Relaxed surfaces of W3Ta2Si10 (I4/mmm)

Miller indices refer to the conventional cell with roughly a = 3.2 Å, c = 39.7 Å. A slab's termination, or an adsorbate's site, needn't be the most stable one. Unless it was free, the lattice is the bulk crystal's, which may come from another functional.

A (105) slab (40 Si, 8 Ta and 12 W atoms), relaxed in r2SCAN+rVV10:
60
Lattice="3.2237 0 0 -1.6119 21.4204 0 0 0 25.891" pbc="T T F"
Si 0 3.782 7.569
Si 1.612 7.899 7.626
Si 0 12.053 7.579
Si 1.612 16.57 7.586
Si 0 20.678 7.575
Ta 1.612 1.846 8.427
Ta 0 14.646 8.436
W 0 6.142 8.588
W 1.612 10.326 8.565
W 1.612 18.94 8.556
Si 0 0.016 9.369
Si 1.612 4.352 9.422
Si 1.612 12.818 9.376
Si 0 17.163 9.423
Si 0 8.575 9.463
Si 0 2.538 10.432
Si 0 10.999 10.442
Si 1.612 15.358 10.436
Si 0 19.597 10.435
Si 1.612 6.768 10.466
Ta 1.612 0.662 11.429
Ta 0 13.486 11.436
W 0 4.953 11.469
W 1.612 9.185 11.487
W 1.612 17.777 11.462
Si 1.612 3.133 12.445
Si 1.612 11.618 12.439
Si 1.612 20.214 12.434
Si 0 7.381 12.457
Si 0 15.963 12.457
Si 1.612 5.549 13.434
Si 0 9.797 13.446
Si 0 18.387 13.434
Si 0 1.312 13.452
Si 1.612 14.137 13.457
W 0 3.745 14.404
W 1.612 7.977 14.422
W 1.612 16.573 14.429
Ta 0 12.268 14.462
Ta 0 20.864 14.455
Si 1.612 1.931 15.449
Si 0 6.162 15.425
Si 1.612 10.392 15.459
Si 0 14.754 15.456
Si 1.612 18.993 15.455
Si 1.612 4.355 16.428
Si 0 0.112 16.515
Si 0 8.578 16.469
Si 1.612 12.914 16.522
Si 0 17.188 16.468
W 0 2.605 17.326
W 1.612 6.788 17.303
W 1.612 15.41 17.335
Ta 0 11.084 17.464
Ta 0 19.705 17.455
Si 1.612 0.877 18.312
Si 0 5.031 18.265
Si 1.612 9.148 18.322
Si 0 13.673 18.316
Si 1.612 17.781 18.305

A (110) slab (50 Si, 10 Ta and 15 W atoms), relaxed in r2SCAN+rVV10:
75
Lattice="4.559 0 0 -2.2795 19.8464 0 0 0 24.018" pbc="T T F"
Si 0 2.607 7.384
Ta 2.28 3.992 7.424
Si 0 5.376 7.388
Si 2.28 9.229 7.436
Si 0 10.618 7.436
Si 2.28 14.47 7.388
Ta 0 15.854 7.424
Si 2.28 17.239 7.384
Si 2.28 1.244 7.463
Si 2.28 6.744 7.456
Si 0 13.102 7.456
Si 0 18.602 7.463
W 0 0 7.619
W 0 7.998 7.606
W 2.28 11.849 7.606
Si 0 1.31 9.731
Si 2.28 2.644 9.675
Ta 0 3.988 9.692
Si 2.28 5.334 9.676
Si 0 6.671 9.72
Si 0 9.27 9.735
Si 2.28 10.576 9.735
Si 2.28 13.175 9.72
Si 0 14.512 9.676
Ta 2.28 15.859 9.692
Si 0 17.203 9.675
Si 2.28 18.537 9.731
W 2.28 0 9.781
W 2.28 7.978 9.778
W 0 11.869 9.778
W 0 0 12.009
Si 2.28 1.324 12.009
Si 0 2.64 12.009
Ta 2.28 3.986 12.009
Si 0 5.336 12.009
Si 2.28 6.646 12.009
W 0 7.964 12.009
Si 2.28 9.272 12.009
Si 0 10.575 12.009
W 2.28 11.882 12.009
Si 0 13.2 12.009
Si 2.28 14.51 12.009
Ta 0 15.861 12.009
Si 2.28 17.207 12.009
Si 0 18.523 12.009
W 2.28 0 14.237
W 2.28 7.978 14.24
W 0 11.869 14.24
Si 0 1.31 14.287
Si 2.28 2.644 14.343
Ta 0 3.988 14.326
Si 2.28 5.334 14.342
Si 0 6.671 14.298
Si 0 9.27 14.283
Si 2.28 10.576 14.283
Si 2.28 13.175 14.298
Si 0 14.512 14.342
Ta 2.28 15.859 14.326
Si 0 17.203 14.343
Si 2.28 18.537 14.287
W 0 0 16.399
W 0 7.998 16.413
W 2.28 11.849 16.413
Si 2.28 1.244 16.555
Si 0 2.607 16.634
Ta 2.28 3.992 16.594
Si 0 5.376 16.63
Si 2.28 6.744 16.562
Si 2.28 9.229 16.582
Si 0 10.618 16.582
Si 0 13.102 16.562
Si 2.28 14.47 16.63
Ta 0 15.854 16.594
Si 2.28 17.239 16.634
Si 0 18.602 16.555

A (107) slab (40 Si, 8 Ta and 12 W atoms), relaxed in r2SCAN+rVV10 with the first 24 atoms held:
60
Lattice="3.2237 0 0 -1.6119 22.8295 0 0 0 27.029" pbc="T T F"
Si 1.612 2.474 11.384
Ta 0 19.127 11.58
Si 0 12.935 11.768
Si 0 6.677 11.919
W 0 0.564 12.151
Si 1.612 17.146 12.308
Si 1.612 10.987 12.515
W 1.612 4.74 12.672
Si 0 21.456 12.904
Si 0 15.198 13.055
Ta 0 9.006 13.243
Si 0 2.829 13.44
Si 1.612 19.509 13.652
W 1.612 13.27 13.813
Si 1.612 7.031 13.974
Si 1.612 0.881 14.186
Ta 0 17.534 14.383
Si 0 11.342 14.571
Si 0 5.084 14.721
W 1.612 21.8 14.954
Si 1.612 15.553 15.111
Si 1.612 9.394 15.317
W 1.612 3.147 15.474
Si 0 19.863 15.707
Si 0 18.257 7.535
Si 1.612 22.726 8.12
W 1.612 16.45 8.336
Si 1.612 3.983 8.696
Ta 0 20.694 8.751
Si 0 14.529 8.971
Si 0 8.131 9.218
W 0 2.108 9.43
Si 1.612 18.734 9.44
Si 1.612 12.581 9.798
Si 1.612 0.223 10.037
W 1.612 6.278 9.952
Si 0 16.804 10.263
Ta 0 10.578 10.404
Si 0 4.41 10.603
Si 1.612 21.122 10.825
W 1.612 14.84 11.012
Si 1.612 8.632 11.105
Si 0 13.606 15.911
Ta 0 7.434 16.103
Si 0 1.225 16.253
W 1.612 11.709 16.547
Si 1.612 17.908 16.528
Si 1.612 5.412 16.788
Si 0 22.128 17.023
Ta 0 15.963 17.21
Si 0 9.851 17.277
Si 0 3.477 17.592
W 1.612 20.265 17.672
Si 1.612 13.943 17.809
Si 1.612 7.711 18.145
W 1.612 1.592 18.201
Si 0 18.415 18.412
Ta 0 5.774 18.83
Si 1.612 22.554 18.936
Si 1.612 3.786 19.525

A (001) slab (10 Si, 2 Ta and 3 W atoms), relaxed in r2SCAN+rVV10 with the first 7 atoms held:
15
Lattice="3.2237 0 0 0 3.2237 0 0 0 33.422" pbc="T T F"
Ta 0 0 12.74
Si 1.612 1.612 14.096
Si 0 0 15.419
W 1.612 1.612 16.731
Si 0 0 18.013
Si 1.612 1.612 19.337
W 0 0 20.619
Si 0 0 7.554
W 1.612 1.612 8.783
Si 0 0 10.068
Si 1.612 1.612 11.364
Si 1.612 1.612 21.933
Si 0 0 23.239
Ta 1.612 1.612 24.601
Si 0 0 25.809

A (112) slab (50 Si, 10 Ta and 15 W atoms), relaxed in r2SCAN+rVV10 with the first 27 atoms held:
75
Lattice="4.559 0 0 0 19.9769 0 0 0 26.0677" pbc="T T F"
Si 0 8.42 11.071
Si 2.28 9.736 11.222
W 0 11.009 11.368
Si 2.28 12.312 11.518
Si 0 13.627 11.669
Ta 2.28 14.974 11.824
Si 0 16.327 11.979
Si 2.28 17.643 12.13
W 0 18.936 12.279
Si 2.28 0.253 12.427
Si 0 1.569 12.579
Ta 2.28 2.922 12.734
Si 0 4.269 12.889
Si 2.28 5.584 13.04
W 0 6.887 13.189
Si 2.28 8.16 13.336
Si 0 9.476 13.487
W 2.28 10.749 13.633
Si 0 12.052 13.783
Si 2.28 13.367 13.934
Ta 0 14.714 14.088
Si 2.28 16.067 14.244
Si 0 17.383 14.395
W 2.28 18.676 14.544
Si 0 19.97 14.692
Si 2.28 1.309 14.843
Ta 0 2.662 14.999
Si 0 16.884 7.653
Si 2.28 18.284 7.659
Si 2.28 0.731 7.928
W 0 19.413 7.91
Si 0 2.102 7.99
Ta 2.28 3.442 8.193
Si 0 4.835 8.297
Si 2.28 6.169 8.525
W 0 7.398 8.812
Si 2.28 8.646 8.786
Si 0 10.027 8.923
W 2.28 11.235 9.245
Si 0 12.522 9.254
Si 2.28 13.837 9.351
Si 2.28 16.545 9.512
Ta 0 15.229 9.577
Si 0 17.891 9.916
W 2.28 19.2 10.074
Si 0 0.52 10.164
Si 2.28 1.847 10.28
Ta 0 3.186 10.429
Si 2.28 4.525 10.577
Si 0 5.848 10.762
W 2.28 7.141 10.97
Si 2.28 3.993 15.189
Si 0 5.323 15.309
W 2.28 6.625 15.409
Si 0 7.896 15.594
Si 2.28 9.189 15.746
W 0 10.478 15.835
Si 2.28 11.767 16.062
Si 0 13.036 16.163
Ta 2.28 14.411 16.464
Si 0 15.88 16.642
W 0 18.441 16.648
Si 2.28 17.204 16.662
Si 2.28 19.689 16.952
Si 0 1.042 17.14
Ta 2.28 2.41 17.256
Si 0 3.758 17.464
Si 2.28 5.133 17.576
W 0 6.392 17.563
Si 2.28 7.602 17.888
Si 0 8.965 18.032
W 2.28 10.22 18.014
Si 0 11.459 18.215
Ta 0 14.054 18.434
Si 2.28 12.777 18.57

A (103) slab (40 Si, 8 Ta and 12 W atoms), relaxed in r2SCAN+rVV10:
60
Lattice="3.2237 0 0 -1.6119 20.427 0 0 0 28.0302" pbc="T T F"
Si 0 5.335 7.556
Si 1.612 0.797 8.173
W 0 7.739 8.244
Ta 1.612 3.489 8.658
Si 0 10.268 8.775
Si 1.612 17.172 8.777
Si 1.612 6.115 9.294
Si 0 12.713 9.341
W 1.612 19.645 9.41
Si 0 1.802 9.853
Ta 0 15.375 9.878
Si 1.612 8.652 9.955
Si 0 18.006 10.527
Si 0 4.453 10.55
W 1.612 11.132 10.656
Si 1.612 13.695 11.087
Si 1.612 0.132 11.181
W 0 6.979 11.242
Ta 1.612 2.734 11.8
Si 1.612 16.353 11.778
Si 0 9.504 11.852
Si 1.612 5.316 12.46
Si 0 12.059 12.45
W 1.612 18.903 12.457
Ta 0 14.651 13.044
Si 0 1.027 13.07
Si 1.612 7.851 13.083
Si 0 3.652 13.712
W 1.612 10.398 13.716
Si 0 17.249 13.699
W 0 6.214 14.314
Si 1.612 12.959 14.319
Si 0 19.79 14.331
Si 0 8.761 14.947
Ta 1.612 1.96 14.986
Si 1.612 15.585 14.96
Si 1.612 4.552 15.58
Si 0 11.296 15.57
W 1.612 18.136 15.574
Si 1.612 7.108 16.179
Ta 0 13.877 16.23
Si 0 0.259 16.252
W 1.612 9.632 16.788
Si 0 16.479 16.849
Si 0 2.916 16.943
W 0 5.48 17.374
Si 1.612 12.159 17.48
Si 0 19.032 17.503
Si 0 7.959 18.075
Ta 1.612 1.237 18.152
Si 1.612 14.81 18.177
W 1.612 17.393 18.621
Si 1.612 3.898 18.69
Si 0 10.496 18.737
Si 1.612 6.343 19.255
Si 1.612 19.866 19.254
Ta 0 13.123 19.372
W 1.612 8.872 19.787
Si 0 15.814 19.857
Si 1.612 11.276 20.474

A (1 0 15) slab (50 Si, 10 Ta and 15 W atoms), relaxed in r2SCAN+rVV10:
75
Lattice="3.2237 0 0 -1.6119 31.2802 0 0 0 23.1621" pbc="T T F"
Si 1.612 3.226 7.406
Si 0 0.817 7.456
Ta 0 5.283 7.456
Si 1.612 7.349 7.521
Si 0 9.447 7.497
Si 1.612 15.58 7.548
Si 1.612 19.547 7.509
Si 0 21.92 7.452
Ta 1.612 23.979 7.506
Si 1.612 28.131 7.51
Si 0 13.409 7.631
W 0 17.597 7.648
Si 0 26.037 7.564
W 0 30.15 7.599
W 1.612 11.457 7.688
Ta 0 2.677 9.394
Ta 1.612 21.402 9.449
Si 1.612 0.547 9.462
Si 1.612 4.819 9.473
Si 0 6.894 9.495
W 1.612 8.95 9.541
Si 0 19.269 9.513
Si 0 23.54 9.527
Si 1.612 25.618 9.537
Si 1.612 29.757 9.528
Si 0 11.024 9.585
Si 1.612 13.071 9.603
W 0 15.105 9.589
Si 1.612 17.201 9.572
W 0 27.661 9.551
Si 1.612 2.3 11.511
Si 0 4.368 11.533
W 1.612 6.444 11.527
Si 0 8.506 11.547
Ta 0 0.184 11.556
Si 1.612 10.582 11.615
W 0 12.644 11.636
Si 1.612 14.72 11.629
Ta 1.612 18.904 11.606
Si 0 21.022 11.557
Si 1.612 23.102 11.579
W 0 25.184 11.581
Si 1.612 27.266 11.583
Si 0 29.346 11.606
Si 0 16.788 11.651
Si 0 1.887 13.59
W 1.612 3.983 13.574
Si 0 6.017 13.559
Si 1.612 8.064 13.577
W 0 10.138 13.621
Si 1.612 20.611 13.634
W 0 22.707 13.611
Si 1.612 24.75 13.625
Si 0 26.829 13.636
Si 0 31.099 13.649
Si 1.612 12.194 13.667
Si 0 14.269 13.689
Si 0 18.541 13.7
Ta 1.612 28.966 13.713
Ta 1.612 16.411 13.769
W 1.612 1.491 15.514
Si 1.612 5.679 15.531
W 0 7.631 15.474
Si 0 3.508 15.614
Si 0 11.739 15.641
W 0 20.218 15.563
Si 0 24.331 15.598
Si 1.612 9.641 15.665
Ta 1.612 13.805 15.706
Si 1.612 18.271 15.707
Si 1.612 22.237 15.652
Ta 1.612 26.389 15.656
Si 0 28.448 15.71
Si 1.612 30.821 15.653
Si 0 15.862 15.756

A (114) slab (50 Si, 10 Ta and 15 W atoms), relaxed in r2SCAN+rVV10:
75
Lattice="4.559 0 0 2.2795 20.3634 0 0 0 25.8369" pbc="T T F"
Si 4.559 5.217 7.652
Si 2.28 6.625 7.813
Ta 2.28 16.103 7.763
Si 4.559 17.378 7.759
W 4.559 7.717 8.203
Si 2.28 8.999 8.315
Si 2.28 18.659 8.296
Si 4.559 10.308 8.626
W 4.559 19.836 8.631
Si 4.559 0.745 8.81
Si 2.28 2.029 9
W 2.28 11.482 9.07
Si 4.559 12.725 9.186
Si 2.28 14.031 9.266
Ta 4.559 3.369 9.388
Si 2.28 4.668 9.444
Ta 4.559 15.512 9.649
Si 4.559 5.968 10.021
Si 2.28 16.862 10.125
W 2.28 7.25 10.318
Si 4.559 18.093 10.396
Si 4.559 8.506 10.566
W 2.28 19.359 10.77
Si 2.28 9.773 10.864
Si 2.28 0.278 11.014
W 4.559 11.032 11.168
Si 4.559 1.569 11.313
Si 2.28 12.321 11.415
Ta 2.28 2.863 11.595
Si 4.559 13.625 11.648
Si 4.559 4.169 11.885
Ta 2.28 14.934 11.927
Si 2.28 5.445 12.183
Si 4.559 16.25 12.275
W 4.559 6.743 12.502
Si 2.28 17.539 12.614
Si 2.28 8.012 12.777
W 4.559 18.832 12.918
Si 4.559 9.289 13.059
Si 2.28 20.126 13.223
W 2.28 10.558 13.335
Si 2.28 1.051 13.562
Si 4.559 11.856 13.654
Ta 4.559 2.368 13.91
Si 2.28 13.132 13.952
Si 2.28 3.677 14.189
Ta 4.559 14.438 14.242
Si 4.559 4.981 14.422
Si 2.28 15.733 14.524
W 2.28 6.27 14.669
Si 4.559 17.024 14.823
Si 4.559 7.528 14.973
W 2.28 18.306 15.067
Si 2.28 8.795 15.271
Si 4.559 19.572 15.441
W 4.559 10.051 15.519
Si 4.559 0.439 15.712
Si 2.28 11.333 15.815
Ta 2.28 1.789 16.188
Si 4.559 12.634 16.393
Ta 2.28 13.932 16.449
Si 4.559 3.27 16.571
Si 2.28 4.576 16.651
W 4.559 5.819 16.767
Si 4.559 15.273 16.837
Si 2.28 16.557 17.027
Si 2.28 6.993 17.211
W 4.559 17.828 17.206
Si 4.559 8.302 17.522
Si 2.28 19.006 17.54
W 2.28 9.585 17.634
Si 4.559 10.676 18.024
Ta 4.559 1.198 18.074
Si 4.559 20.287 18.078
Si 2.28 12.084 18.184
